Relaxed structures: Ru17PbB18

A second Pb atom was put on Ru sites at different distances from the first, in Pb-doped RuB. All runs used one cell of 36 atoms, in which the atoms and the lattice relaxed.

Ru17PbB18 (R3m), relaxed in r2SCAN:
{"group": "R3m", "cell": {"a": 8.736, "c": 16.968}, "sites": [["B", "9b", 0.0801, 0.54, 0.5787], ["B", "9b", 0.0822, 0.5411, 0.7555], ["B", "9b", 0.109, 0.218, 0.4152], ["B", "9b", 0.1099, 0.2197, 0.5846], ["B", "9b", 0.1103, 0.2206, 0.7503], ["B", "9b", 0.1104, 0.2208, 0.2489], ["Pb", "3a", 0, 0, 0.9997], ["Ru", "3a", 0, 0, 0.1635], ["Ru", "3a", 0, 0, 0.3315], ["Ru", "3a", 0, 0, 0.4998], ["Ru", "3a", 0, 0, 0.6678], ["Ru", "3a", 0, 0, 0.8361], ["Ru", "18c", 0.0006, 0.3368, 0.0001], ["Ru", "18c", 0.0018, 0.3312, 0.5002]]}

Ru17PbB18 (R3m), relaxed in PBEsol:
{"group": "R3m", "cell": {"a": 8.677, "c": 16.949}, "sites": [["B", "9b", 0.0814, 0.5407, 0.5788], ["B", "9b", 0.0831, 0.5416, 0.7552], ["B", "9b", 0.109, 0.218, 0.4154], ["B", "9b", 0.1099, 0.2199, 0.5846], ["B", "9b", 0.1103, 0.2206, 0.249], ["B", "9b", 0.1104, 0.2207, 0.7503], ["Pb", "3a", 0, 0, 0.9998], ["Ru", "3a", 0, 0, 0.1637], ["Ru", "3a", 0, 0, 0.3317], ["Ru", "3a", 0, 0, 0.4999], ["Ru", "3a", 0, 0, 0.6677], ["Ru", "3a", 0, 0, 0.836], ["Ru", "18c", 0.0005, 0.3369, 0.0001], ["Ru", "18c", 0.0018, 0.3313, 0.5001]]}

Ru8PbB9 (R3m), close pair, relaxed in r2SCAN:
{"group": "R3m", "cell": {"a": 8.854, "c": 17.131}, "sites": [["B", "9b", 0.071, 0.5355, 0.7564], ["B", "9b", 0.098, 0.549, 0.4102], ["B", "9b", 0.1015, 0.5507, 0.9156], ["B", "9b", 0.1104, 0.5552, 0.083], ["B", "9b", 0.111, 0.222, 0.5825], ["B", "9b", 0.2083, 0.4165, 0.916], ["Pb", "3a", 0, 0, 0.0027], ["Pb", "3a", 0, 0, 0.8393], ["Ru", "3a", 0, 0, 0.1697], ["Ru", "3a", 0, 0, 0.3321], ["Ru", "3a", 0, 0, 0.4983], ["Ru", "3a", 0, 0, 0.6662], ["Ru", "18c", 0.001, 0.3386, 0.0007], ["Ru", "18c", 0.0018, 0.3344, 0.4993]]}

Ru8PbB9 (R3m), close pair, relaxed in PBEsol:
{"group": "R3m", "cell": {"a": 8.798, "c": 17.091}, "sites": [["B", "9b", 0.0722, 0.5361, 0.7562], ["B", "9b", 0.099, 0.5495, 0.4108], ["B", "9b", 0.1001, 0.55, 0.9154], ["B", "9b", 0.1105, 0.5553, 0.0827], ["B", "9b", 0.1106, 0.2212, 0.5826], ["B", "9b", 0.2081, 0.4162, 0.9161], ["Pb", "3a", 0, 0, 0.0026], ["Pb", "3a", 0, 0, 0.8406], ["Ru", "3a", 0, 0, 0.1691], ["Ru", "3a", 0, 0, 0.3319], ["Ru", "3a", 0, 0, 0.4982], ["Ru", "3a", 0, 0, 0.6662], ["Ru", "18c", 0.0003, 0.338, 0.0007], ["Ru", "18c", 0.0026, 0.3347, 0.4993]]}

Ru8PbB9 (Cc), middle pair, relaxed in r2SCAN:
{"group": "Cc", "cell": {"a": 12.334, "b": 8.936, "c": 7.605, "beta": 112.51}, "sites": [["B", "4a", 0.0465, 0.1019, 0.18], ["B", "4a", 0.0544, 0.2764, 0.7169], ["B", "4a", 0.0572, 0.4182, 0.1961], ["B", "4a", 0.2246, 0.42, 0.0219], ["B", "4a", 0.2344, 0.1074, 0.038], ["B", "4a", 0.2364, 0.278, 0.5334], ["B", "4a", 0.3702, 0.4167, 0.837], ["B", "4a", 0.3875, 0.0823, 0.8657], ["B", "4a", 0.3886, 0.2511, 0.3592], ["Pb", "4a", 0.0885, 0.0925, 0.5097], ["Ru", "4a", 0.0834, 0.4216, 0.4997], ["Ru", "4a", 0.0835, 0.2556, 0.0026], ["Ru", "4a", 0.2473, 0.0862, 0.3394], ["Ru", "4a", 0.2484, 0.2523, 0.8313], ["Ru", "4a", 0.2497, 0.4175, 0.3254], ["Ru", "4a", 0.4154, 0.0791, 0.1708], ["Ru", "4a", 0.4168, 0.2467, 0.6674], ["Ru", "4a", 0.4172, 0.4155, 0.1554]]}

Ru8PbB9 (Cc), middle pair, relaxed in PBEsol:
{"group": "Cc", "cell": {"a": 12.312, "b": 8.866, "c": 7.576, "beta": 112.87}, "sites": [["B", "4a", 0.1095, 0.418, 0.8035], ["B", "4a", 0.1121, 0.2755, 0.2843], ["B", "4a", 0.1196, 0.1016, 0.8193], ["B", "4a", 0.278, 0.2487, 0.1409], ["B", "4a", 0.2791, 0.4175, 0.6343], ["B", "4a", 0.2958, 0.083, 0.6632], ["B", "4a", 0.4311, 0.2227, 0.9664], ["B", "4a", 0.4327, 0.3936, 0.4621], ["B", "4a", 0.4423, 0.0801, 0.4777], ["Pb", "4a", 0.0786, 0.0915, 0.4911], ["Ru", "4a", 0.0831, 0.2556, 0.9976], ["Ru", "4a", 0.0834, 0.4217, 0.5002], ["Ru", "4a", 0.2498, 0.0848, 0.3442], ["Ru", "4a", 0.25, 0.2535, 0.8329], ["Ru", "4a", 0.2511, 0.421, 0.3293], ["Ru", "4a", 0.4171, 0.0826, 0.1743], ["Ru", "4a", 0.4181, 0.2479, 0.6686], ["Ru", "4a", 0.4188, 0.4137, 0.1602]]}

Ru8PbB9 (R3m), far pair, relaxed in r2SCAN:
{"group": "R3m", "cell": {"a": 8.904, "c": 16.897}, "sites": [["B", "9b", 0.0809, 0.5405, 0.5775], ["B", "9b", 0.0823, 0.5411, 0.4237], ["B", "9b", 0.0831, 0.5415, 0.2458], ["B", "9b", 0.084, 0.542, 0.7541], ["B", "9b", 0.1081, 0.2161, 0.4154], ["B", "9b", 0.1089, 0.2177, 0.25], ["Pb", "3a", 0, 0, 0.6676], ["Pb", "3a", 0, 0, 0.9988], ["Ru", "3a", 0, 0, 0.1635], ["Ru", "3a", 0, 0, 0.3326], ["Ru", "3a", 0, 0, 0.5023], ["Ru", "3a", 0, 0, 0.8334], ["Ru", "18c", 0.0011, 0.3298, 0.3335], ["Ru", "18c", 0.0041, 0.3352, 0.1669]]}

Ru8PbB9 (R3m), far pair, relaxed in PBEsol:
{"group": "R3m", "cell": {"a": 8.834, "c": 16.897}, "sites": [["B", "9b", 0.0825, 0.5412, 0.423], ["B", "9b", 0.0831, 0.5415, 0.5774], ["B", "9b", 0.0835, 0.5417, 0.2462], ["B", "9b", 0.0856, 0.5428, 0.7542], ["B", "9b", 0.108, 0.216, 0.4158], ["B", "9b", 0.1088, 0.2175, 0.2499], ["Pb", "3a", 0, 0, 0.6675], ["Pb", "3a", 0, 0, 0.9988], ["Ru", "3a", 0, 0, 0.1638], ["Ru", "3a", 0, 0, 0.3328], ["Ru", "3a", 0, 0, 0.5025], ["Ru", "3a", 0, 0, 0.8331], ["Ru", "18c", 0.0008, 0.3294, 0.3335], ["Ru", "18c", 0.004, 0.3352, 0.1669]]}
